Relaxed structures from a DFT study of 1,3-dimethylimidazol-2-ylidene adsorbed on hydroxylated monoclinic ZrO2(-111), with 4.5 bridging OH per nm²

They can include metastable forms and reference structures, such as a clean host or a free molecule. Learned potentials proposed many of the starting structures, and made any amorphous part.

A slab (C5H20N2O78Zr36), relaxed in r2SCAN+rVV10 with the first 45 atoms held:
141
Lattice="11.9703 0 0 -4.9808 11.1149 0 0 0 31" pbc="T T F"
H 0.136 2.003 5.001
H 6.455 5.707 5.001
H 0.808 9.414 5
H 7.439 2.711 5.131
H 1.79 6.416 5.131
H -3.862 10.115 5.135
O -0.314 2.757 5.399
O 6.005 6.461 5.4
O 0.357 10.167 5.4
O 7.946 3.331 5.665
O 2.297 7.037 5.664
O -3.355 10.739 5.665
O 10.665 0.424 6.316
O 5.014 4.129 6.315
O -0.636 7.834 6.316
O 4.149 0.677 6.63
O 8.146 0.699 6.563
Zr 9.684 2.355 6.648
O -1.501 4.382 6.631
O 2.496 4.404 6.561
Zr 4.033 6.059 6.648
O -3.155 8.109 6.562
O 4.819 8.087 6.63
Zr -1.617 9.764 6.647
Zr 3.741 2.632 7.046
Zr -1.91 6.337 7.046
Zr 4.411 10.042 7.046
Zr 6.226 0.108 7.101
Zr 0.575 3.813 7.1
Zr 6.894 7.518 7.101
O 1.75 2.014 7.175
O 8.07 5.719 7.178
O 2.42 9.424 7.178
Zr 0.501 0.4 7.405
Zr 6.821 4.106 7.405
Zr 1.17 7.811 7.405
O 5.89 2.14 7.743
O 0.24 5.845 7.743
O 6.559 9.55 7.743
O -0.659 2.231 8.026
O 5.661 5.936 8.027
O 0.011 9.641 8.027
O 8.57 3.07 8.241
O 2.919 6.775 8.241
O -2.731 10.48 8.24
O 3.793 3.015 8.978
O -1.863 6.693 8.996
O 4.471 10.427 8.988
O 6.679 0.179 9.304
O 1.025 3.907 9.314
O 7.358 7.595 9.328
O 0.241 0.311 9.547
O 6.568 4.027 9.541
O 0.912 7.722 9.543
Zr 5.563 2.028 9.836
Zr -0.093 5.734 9.844
Zr 6.231 9.444 9.854
O 4.253 0.463 10.044
O 4.921 7.881 10.025
O -1.404 4.165 10.07
Zr -0.272 2.337 10.171
Zr 6.04 6.04 10.171
Zr 0.388 9.739 10.166
Zr 8.614 3.535 10.292
Zr 2.97 7.269 10.257
Zr -2.679 10.954 10.252
O 9.751 1.727 10.44
O 4.085 5.451 10.4
O -1.572 9.123 10.393
Zr 8.42 0.164 10.573
Zr 2.777 3.879 10.569
Zr -2.879 7.559 10.601
O 1.806 1.87 10.85
O 8.099 5.548 10.924
O 2.456 9.289 10.884
O 7.29 1.986 11.07
O 1.651 5.71 11.117
O -4.001 9.397 11.122
O 4.571 2.971 11.4
O -1.092 6.612 11.444
O 5.218 10.318 11.447
O -0.182 2.803 12.196
O 6.086 6.499 12.202
O 0.417 10.132 12.19
O 3.341 7.373 12.403
O -2.315 11.049 12.393
O 8.909 3.608 12.519
O 8.113 0.053 12.675
O 2.458 3.749 12.666
O -3.22 7.438 12.703
Zr 1.556 1.758 12.995
Zr 2.18 9.19 13.029
Zr 7.821 5.458 13.06
O 0.256 0.176 13.282
Zr 4.573 3.238 13.35
Zr 2.154 5.794 13.329
O 0.95 7.58 13.342
Zr -3.557 9.476 13.339
Zr 7.71 2.001 13.412
Zr -1.051 6.958 13.381
Zr 5.25 10.719 13.385
O 5.683 1.412 13.531
O 6.594 3.844 13.568
Zr -1.242 3.569 13.811
O 4.179 5.22 13.808
Zr 4.976 7.285 13.785
O -1.478 8.891 13.824
O 6.475 8.906 13.807
Zr -0.691 10.943 13.765
O 9.809 1.611 13.919
O 0.219 5.191 13.869
O 3.303 1.777 14.149
O -2.325 5.422 14.08
O 3.989 9.213 14.119
O 0.536 2.518 14.717
O 6.67 6.312 14.795
O 1.101 10.08 14.756
O 3.055 6.871 15.05
O -2.662 10.547 15.031
H 1.659 10.776 15.143
H 6.37 5.514 15.246
H 1.018 3.097 15.313
H 1.876 0.213 15.383
O 7.608 1.672 15.438
H 2.612 7.643 15.421
H 6.74 1.837 15.817
H 11.217 1.052 16.021
H -0.656 6.23 16.113
C -1.541 3.633 16.285
H -2.422 6.468 16.266
H 9.469 0.845 16.361
C 10.43 1.164 16.763
C -1.523 6.11 16.763
N 10.343 2.571 17.132
N -1.652 4.706 17.123
H 10.682 0.598 17.66
H -1.352 6.68 17.674
C 10.153 2.965 18.434
C -1.827 4.318 18.432
H 10.05 2.258 19.238
H -1.927 5.027 19.234

A slab (C5H20N2O78Zr36), relaxed in r2SCAN+rVV10 with the first 45 atoms held:
141
Lattice="11.9703 0 0 -4.9808 11.1149 0 0 0 31" pbc="T T F"
H 0.136 2.003 5.001
H 6.455 5.707 5.001
H 0.808 9.414 5
H 7.439 2.711 5.131
H 1.79 6.416 5.131
H -3.862 10.115 5.135
O -0.314 2.757 5.399
O 6.005 6.461 5.4
O 0.357 10.167 5.4
O 7.946 3.331 5.665
O 2.297 7.037 5.664
O -3.355 10.739 5.665
O 10.665 0.424 6.316
O 5.014 4.129 6.315
O -0.636 7.834 6.316
O 4.149 0.677 6.63
O 8.146 0.699 6.563
Zr 9.684 2.355 6.648
O -1.501 4.382 6.631
O 2.496 4.404 6.561
Zr 4.033 6.059 6.648
O -3.155 8.109 6.562
O 4.819 8.087 6.63
Zr -1.617 9.764 6.647
Zr 3.741 2.632 7.046
Zr -1.91 6.337 7.046
Zr 4.411 10.042 7.046
Zr 6.226 0.108 7.101
Zr 0.575 3.813 7.1
Zr 6.894 7.518 7.101
O 1.75 2.014 7.175
O 8.07 5.719 7.178
O 2.42 9.424 7.178
Zr 0.501 0.4 7.405
Zr 6.821 4.106 7.405
Zr 1.17 7.811 7.405
O 5.89 2.14 7.743
O 0.24 5.845 7.743
O 6.559 9.55 7.743
O -0.659 2.231 8.026
O 5.661 5.936 8.027
O 0.011 9.641 8.027
O 8.57 3.07 8.241
O 2.919 6.775 8.241
O -2.731 10.48 8.24
O 3.807 3.047 8.968
O -1.857 6.719 8.992
O 4.473 10.424 8.99
O 6.681 0.188 9.306
O 1.031 3.909 9.31
O 7.355 7.604 9.328
O 0.235 0.307 9.545
O 6.565 4.027 9.547
O 0.918 7.734 9.542
Zr 5.558 2.031 9.831
Zr -0.089 5.745 9.838
Zr 6.23 9.438 9.855
O 4.24 0.453 9.978
O -1.398 4.175 10.016
O 4.917 7.875 10.011
Zr -0.284 2.342 10.162
Zr 6.053 6.037 10.207
Zr 0.378 9.751 10.162
Zr -2.681 10.955 10.248
Zr 8.618 3.581 10.281
Zr 2.977 7.272 10.259
O 9.752 1.734 10.439
O -1.563 9.131 10.427
O 4.104 5.434 10.46
Zr 8.428 0.168 10.566
Zr 2.768 3.871 10.557
Zr -2.893 7.552 10.61
O 1.782 1.873 10.841
O 8.114 5.587 10.913
O 2.448 9.301 10.891
O 7.309 1.982 11.063
O 1.658 5.721 11.109
O -4.007 9.399 11.13
O 4.445 2.791 11.393
O -1.089 6.611 11.436
O 5.21 10.313 11.461
O -0.19 2.825 12.198
O 6.129 6.634 12.209
O 0.449 10.277 12.192
O 9.041 3.655 12.415
O 3.364 7.404 12.403
O -2.325 11.055 12.387
O 8.123 0.114 12.683
O 2.466 3.775 12.67
O -3.2 7.453 12.725
O 6.488 3.914 12.771
Zr 1.571 1.772 12.974
Zr 2.199 9.23 13.02
Zr 7.834 5.426 13.123
O 0.241 0.218 13.286
Zr 7.709 2.157 13.253
Zr 4.595 3.29 13.303
Zr 2.167 5.817 13.317
O 0.963 7.626 13.279
Zr -3.56 9.493 13.335
Zr -1.031 6.995 13.361
Zr 5.237 10.761 13.389
O 5.834 1.559 13.839
Zr -1.237 3.596 13.804
O 4.205 5.234 13.814
Zr 5.003 7.313 13.77
O -1.462 8.943 13.818
Zr -0.692 10.966 13.773
O 0.259 5.227 13.884
O 6.473 8.96 13.853
O 9.711 1.654 14.025
O 3.343 1.759 14.082
O -2.246 5.458 14.065
O 3.983 9.255 14.127
O 0.567 2.549 14.711
O 7.796 3.662 14.829
O 6.671 6.291 14.779
O 1.065 10.043 14.768
O 3.036 6.886 15.039
O -2.671 10.575 15.031
H 1.062 3.186 15.233
H 1.574 10.734 15.207
H 1.864 0.245 15.371
H 6.502 5.533 15.352
H 2.581 7.655 15.4
H 8.502 3.656 15.489
H 11.353 1.093 15.97
H -0.524 6.329 16.158
C -1.415 3.665 16.342
H -2.305 6.387 16.26
H 9.682 0.849 16.532
C 10.675 1.198 16.814
C -1.391 6.14 16.794
N 10.628 2.603 17.196
N -1.397 4.737 17.187
H 11.043 0.628 17.664
H -1.308 6.745 17.693
C -1.284 3.001 18.511
C -1.315 4.353 18.506
H 10.749 2.297 19.322
H -1.279 5.065 19.311

A slab (C5H20N2O78Zr36), relaxed in r2SCAN+rVV10 with the first 45 atoms held:
141
Lattice="11.9703 0 0 -4.9808 11.1149 0 0 0 31" pbc="T T F"
H 0.136 2.003 5.001
H 6.455 5.707 5.001
H 0.808 9.414 5
H 7.439 2.711 5.131
H 1.79 6.416 5.131
H -3.862 10.115 5.135
O -0.314 2.757 5.399
O 6.005 6.461 5.4
O 0.357 10.167 5.4
O 7.946 3.331 5.665
O 2.297 7.037 5.664
O -3.355 10.739 5.665
O 10.665 0.424 6.316
O 5.014 4.129 6.315
O -0.636 7.834 6.316
O 4.149 0.677 6.63
O 8.146 0.699 6.563
Zr 9.684 2.355 6.648
O -1.501 4.382 6.631
O 2.496 4.404 6.561
Zr 4.033 6.059 6.648
O -3.155 8.109 6.562
O 4.819 8.087 6.63
Zr -1.617 9.764 6.647
Zr 3.741 2.632 7.046
Zr -1.91 6.337 7.046
Zr 4.411 10.042 7.046
Zr 6.226 0.108 7.101
Zr 0.575 3.813 7.1
Zr 6.894 7.518 7.101
O 1.75 2.014 7.175
O 8.07 5.719 7.178
O 2.42 9.424 7.178
Zr 0.501 0.4 7.405
Zr 6.821 4.106 7.405
Zr 1.17 7.811 7.405
O 5.89 2.14 7.743
O 0.24 5.845 7.743
O 6.559 9.55 7.743
O -0.659 2.231 8.026
O 5.661 5.936 8.027
O 0.011 9.641 8.027
O 8.57 3.07 8.241
O 2.919 6.775 8.241
O -2.731 10.48 8.24
O 3.802 3.022 8.981
O -1.855 6.712 8.986
O 4.467 10.424 8.989
O 6.685 0.19 9.314
O 1.031 3.904 9.319
O 7.354 7.604 9.316
O 0.238 0.313 9.55
O 6.563 4.021 9.547
O 0.913 7.727 9.543
Zr 5.564 2.029 9.839
Zr -0.088 5.735 9.84
Zr 6.231 9.444 9.846
O 4.247 0.461 10.005
O -1.402 4.168 10.032
O 4.915 7.875 10.007
Zr -0.284 2.346 10.201
Zr 6.038 6.043 10.17
Zr 0.384 9.75 10.166
Zr 8.623 3.553 10.277
Zr 2.971 7.265 10.257
Zr -2.683 10.965 10.254
O 9.742 1.723 10.433
O 4.094 5.434 10.426
O -1.561 9.134 10.413
Zr 8.424 0.158 10.581
Zr 2.775 3.865 10.572
Zr -2.879 7.569 10.58
O 1.79 1.875 10.858
O 8.1 5.576 10.887
O 2.446 9.286 10.888
O 7.3 1.99 11.097
O 1.653 5.707 11.108
O -4 9.4 11.111
O 4.527 2.867 11.425
O -1.107 6.602 11.427
O 5.207 10.289 11.446
O -0.217 2.802 12.231
O 6.095 6.56 12.194
O 0.444 10.24 12.197
O 8.999 3.654 12.438
O 3.343 7.369 12.398
O -2.303 11.057 12.388
O 8.109 0.058 12.692
O 2.458 3.754 12.675
O -3.207 7.457 12.683
Zr 1.534 1.771 12.996
Zr 7.848 5.47 13.019
Zr 2.195 9.192 13.022
O 0.265 0.16 13.243
O 6.557 3.893 13.18
Zr 7.75 2.091 13.318
Zr 2.122 5.787 13.31
O 0.938 7.593 13.278
Zr -3.542 9.488 13.323
Zr 4.59 3.26 13.359
Zr -1.056 6.963 13.359
Zr 5.266 10.687 13.383
O 0.198 5.19 13.83
O 4.183 5.224 13.806
Zr 4.971 7.245 13.78
O -1.468 8.916 13.815
Zr -0.686 10.952 13.78
O 5.829 1.492 13.85
O 9.825 1.524 13.907
Zr -1.333 3.559 13.925
O 6.511 8.901 13.895
O 3.33 1.754 14.107
O -2.337 5.484 14.117
O 3.993 9.178 14.119
O 0.508 2.483 14.739
O 6.707 6.252 14.771
O 1.065 9.988 14.775
O 2.978 6.843 15.041
O -2.661 10.554 15.035
O 8.384 3.108 15.067
H 7.221 6.915 15.245
H 1.574 10.669 15.229
H 0.981 3.061 15.343
H 1.871 0.22 15.38
H 7.864 3.84 15.418
H 2.528 7.618 15.398
H -0.033 6.35 15.867
H -1.711 6.868 16.243
H 11.11 1.247 16.291
C -1.201 3.944 16.383
H 9.369 1.447 16.554
C -0.802 6.411 16.638
C 10.353 1.569 17.004
N -1.075 5.073 17.135
N 10.568 2.974 17.313
H -0.426 7.02 17.457
H 10.435 0.996 17.925
C -1.22 4.811 18.483
C -1.43 3.479 18.593
H -1.145 5.582 19.229
H 10.386 2.856 19.456

A slab (C5H20N2O78Zr36), relaxed in r2SCAN+rVV10 with the first 45 atoms held:
141
Lattice="11.9703 0 0 -4.9808 11.1149 0 0 0 31" pbc="T T F"
H 0.136 2.003 5.001
H 6.455 5.707 5.001
H 0.808 9.414 5
H 7.439 2.711 5.131
H 1.79 6.416 5.131
H -3.862 10.115 5.135
O -0.314 2.757 5.399
O 6.005 6.461 5.4
O 0.357 10.167 5.4
O 7.946 3.331 5.665
O 2.297 7.037 5.664
O -3.355 10.739 5.665
O 10.665 0.424 6.316
O 5.014 4.129 6.315
O -0.636 7.834 6.316
O 4.149 0.677 6.63
O 8.146 0.699 6.563
Zr 9.684 2.355 6.648
O -1.501 4.382 6.631
O 2.496 4.404 6.561
Zr 4.033 6.059 6.648
O -3.155 8.109 6.562
O 4.819 8.087 6.63
Zr -1.617 9.764 6.647
Zr 3.741 2.632 7.046
Zr -1.91 6.337 7.046
Zr 4.411 10.042 7.046
Zr 6.226 0.108 7.101
Zr 0.575 3.813 7.1
Zr 6.894 7.518 7.101
O 1.75 2.014 7.175
O 8.07 5.719 7.178
O 2.42 9.424 7.178
Zr 0.501 0.4 7.405
Zr 6.821 4.106 7.405
Zr 1.17 7.811 7.405
O 5.89 2.14 7.743
O 0.24 5.845 7.743
O 6.559 9.55 7.743
O -0.659 2.231 8.026
O 5.661 5.936 8.027
O 0.011 9.641 8.027
O 8.57 3.07 8.241
O 2.919 6.775 8.241
O -2.731 10.48 8.24
O 3.794 3.011 8.983
O -1.858 6.706 8.99
O 4.459 10.424 8.992
O 6.684 0.183 9.314
O 1.03 3.902 9.312
O 7.353 7.599 9.323
O 0.242 0.314 9.543
O 6.564 4.022 9.544
O 0.914 7.725 9.546
Zr 5.576 2.025 9.843
Zr -0.095 5.73 9.842
Zr 6.223 9.446 9.842
O 4.251 0.465 10.029
O -1.405 4.165 10.047
O 4.921 7.872 10.031
Zr -0.28 2.337 10.166
Zr 6.039 6.037 10.167
Zr 0.389 9.745 10.164
Zr 8.61 3.529 10.289
Zr 2.97 7.262 10.26
Zr -2.68 10.965 10.255
O 9.749 1.719 10.421
O 4.087 5.438 10.405
O -1.569 9.134 10.406
Zr 8.412 0.176 10.607
Zr 2.775 3.868 10.572
Zr -2.88 7.569 10.587
O 1.788 1.875 10.873
O 8.099 5.56 10.906
O 2.455 9.287 10.896
O 7.297 1.986 11.096
O 1.648 5.7 11.113
O -4.005 9.409 11.112
O 4.562 2.931 11.417
O -1.099 6.607 11.436
O 5.207 10.299 11.442
O -0.212 2.806 12.191
O 6.087 6.477 12.211
O 0.426 10.181 12.186
O 3.341 7.346 12.399
O -2.31 11.075 12.393
O 8.959 3.627 12.455
O 8.098 0.058 12.727
O 2.451 3.748 12.678
O -3.222 7.462 12.681
Zr 1.524 1.776 13.013
Zr 7.847 5.462 13.037
Zr 2.187 9.192 13.024
O 0.268 0.171 13.266
Zr 2.134 5.779 13.324
O 0.957 7.582 13.319
Zr -3.538 9.491 13.323
Zr 4.605 3.232 13.354
Zr -1.04 6.987 13.368
Zr 5.271 10.668 13.373
O 6.631 3.838 13.491
Zr 7.791 2.043 13.56
O 5.757 1.436 13.685
O 9.86 1.506 13.833
Zr -1.308 3.582 13.779
O 4.196 5.202 13.807
Zr 4.966 7.223 13.79
O -1.473 8.922 13.804
Zr -0.682 10.951 13.764
O 0.203 5.189 13.861
O 6.514 8.896 13.885
O 3.304 1.781 14.141
O -2.311 5.517 14.092
O 3.997 9.146 14.105
O 0.41 2.562 14.772
O 6.724 6.294 14.794
O 1.076 10.03 14.759
O -2.658 10.553 15.035
O 8.974 3.295 15.15
O 3.026 6.822 15.054
H 1.593 10.758 15.146
H 7.223 7.01 15.203
H 0.938 3.199 15.266
H 1.869 0.207 15.397
H 2.562 7.587 15.413
H 8.627 4.131 15.481
H 5.918 3.725 15.805
H 4.324 10.346 15.907
C 7.531 1.362 16.037
H 4.813 2.307 15.956
H 10.353 0.693 16.078
C 5.576 2.91 16.45
C 9.606 0.055 16.557
N 8.443 0.849 16.909
N 6.701 2.079 16.854
H 5.139 3.349 17.344
H 5.042 10.745 17.468
C 8.219 1.264 18.201
C 7.117 2.045 18.167
H 8.843 0.956 19.021
H 6.588 2.558 18.95

A slab (C5H20N2O78Zr36), relaxed in r2SCAN+rVV10 with the first 45 atoms held:
141
Lattice="11.9703 0 0 -4.9808 11.1149 0 0 0 31" pbc="T T F"
H 0.136 2.003 5.001
H 6.455 5.707 5.001
H 0.808 9.414 5
H 7.439 2.711 5.131
H 1.79 6.416 5.131
H -3.862 10.115 5.135
O -0.314 2.757 5.399
O 6.005 6.461 5.4
O 0.357 10.167 5.4
O 7.946 3.331 5.665
O 2.297 7.037 5.664
O -3.355 10.739 5.665
O 10.665 0.424 6.316
O 5.014 4.129 6.315
O -0.636 7.834 6.316
O 4.149 0.677 6.63
O 8.146 0.699 6.563
Zr 9.684 2.355 6.648
O -1.501 4.382 6.631
O 2.496 4.404 6.561
Zr 4.033 6.059 6.648
O -3.155 8.109 6.562
O 4.819 8.087 6.63
Zr -1.617 9.764 6.647
Zr 3.741 2.632 7.046
Zr -1.91 6.337 7.046
Zr 4.411 10.042 7.046
Zr 6.226 0.108 7.101
Zr 0.575 3.813 7.1
Zr 6.894 7.518 7.101
O 1.75 2.014 7.175
O 8.07 5.719 7.178
O 2.42 9.424 7.178
Zr 0.501 0.4 7.405
Zr 6.821 4.106 7.405
Zr 1.17 7.811 7.405
O 5.89 2.14 7.743
O 0.24 5.845 7.743
O 6.559 9.55 7.743
O -0.659 2.231 8.026
O 5.661 5.936 8.027
O 0.011 9.641 8.027
O 8.57 3.07 8.241
O 2.919 6.775 8.241
O -2.731 10.48 8.24
O 3.778 2.991 8.984
O -1.853 6.681 8.997
O 4.474 10.424 8.992
O 6.67 0.181 9.315
O 1.028 3.902 9.313
O 7.351 7.589 9.32
O 0.252 0.307 9.54
O 6.556 4.022 9.53
O 0.91 7.725 9.556
Zr 5.559 2.029 9.844
Zr 6.21 9.444 9.845
Zr -0.087 5.732 9.858
O 4.92 7.886 10.047
O 4.253 0.458 10.093
Zr -0.267 2.323 10.121
O -1.399 4.167 10.075
Zr 6.031 6.031 10.168
Zr 0.398 9.743 10.222
Zr 8.606 3.532 10.273
Zr 2.961 7.277 10.258
Zr -2.658 10.948 10.268
O 9.759 1.735 10.412
O 4.069 5.455 10.381
O -1.581 9.112 10.415
Zr 8.426 0.176 10.583
Zr 2.779 3.88 10.586
Zr -2.874 7.521 10.571
O 1.794 1.853 10.871
O 8.086 5.532 10.904
O 2.49 9.303 10.873
O 7.3 1.992 11.044
O 1.643 5.711 11.122
O -4.012 9.376 11.101
O 4.569 3.006 11.402
O -1.095 6.596 11.481
O 5.291 10.386 11.467
O -0.208 2.775 12.16
O 6.064 6.453 12.197
O 0.425 10.056 12.236
O 3.301 7.366 12.403
O 8.892 3.6 12.486
O -2.411 11.021 12.466
O -3.25 7.383 12.649
O 8.166 0.079 12.672
O 2.411 3.743 12.669
Zr 1.545 1.716 13.003
Zr 2.165 9.198 13.041
Zr 7.792 5.447 13.061
Zr -3.614 9.415 13.183
Zr 2.123 5.802 13.329
O 5.705 1.463 13.447
Zr 7.639 1.995 13.44
Zr 4.551 3.214 13.367
Zr -1.103 6.978 13.431
O 0.895 7.585 13.419
Zr 5.252 10.718 13.426
O 0.287 0.163 13.58
Zr -1.282 3.545 13.633
O 6.588 3.862 13.604
O 6.439 8.87 13.704
O 0.187 5.169 13.842
O 4.146 5.209 13.794
Zr 4.948 7.272 13.778
O 9.845 1.68 14.034
O -1.747 8.894 13.955
O 3.219 1.78 14.111
O -2.343 5.396 14.128
O 4.017 9.213 14.112
Zr -0.613 10.94 14.058
O 1.325 10.128 14.733
O 0.45 2.689 14.813
O 6.658 6.346 14.784
H 0.903 3.524 14.999
O 3.051 6.875 15.043
H 1.816 10.863 15.163
H 6.405 5.574 15.304
O 7.557 1.44 15.406
H 2.609 7.641 15.431
H 8.429 1.416 15.812
H 0.727 1.852 16.018
H -3.311 8.698 15.95
H 3.689 3.39 16.153
C -1.102 10.36 16.167
N -2.549 10.617 16.239
C 4.466 0.61 16.316
H 7.467 9.919 16.473
C -3.481 9.564 16.591
C 2.218 0.779 16.655
O 1.019 1.279 16.833
N 3.361 1.42 16.796
H -0.789 9.51 16.78
H 5.378 0.757 16.889
C 3.47 2.826 17.068
H 2.537 3.193 17.494
H -3.324 9.239 17.628
H 4.285 2.99 17.773
